Relaxed crystal structures

RaNb2O6 (P21/c), relaxed in r2SCAN:
{"group": "P2_1/c", "cell": {"a": 4.015, "b": 6.145, "c": 10.483, "beta": 89.57}, "sites": [["Ra", "2b", 0.5, 0, 0], ["Nb", "4e", 0.0413, 0.043, 0.3495], ["O", "4e", 0.0013, 0.6288, 0.6998], ["O", "4e", 0.003, 0.6942, 0.966], ["O", "4e", 0.4997, 0.5741, 0.154]]}

MgNb2O6 (P21/c), relaxed in r2SCAN:
{"group": "P2_1/c", "cell": {"a": 7.47, "b": 4.961, "c": 11.119, "beta": 92.7}, "sites": [["Mg", "4e", 0.267, 0.0283, 0.0361], ["Nb", "4e", 0.0218, 0.5097, 0.1397], ["Nb", "4e", 0.462, 0.0422, 0.3591], ["O", "4e", 0.0664, 0.7397, 0.9834], ["O", "4e", 0.0688, 0.6375, 0.7188], ["O", "4e", 0.2458, 0.2021, 0.3889], ["O", "4e", 0.2583, 0.1121, 0.6399], ["O", "4e", 0.4222, 0.6243, 0.7061], ["O", "4e", 0.4454, 0.7419, 0.9759]]}
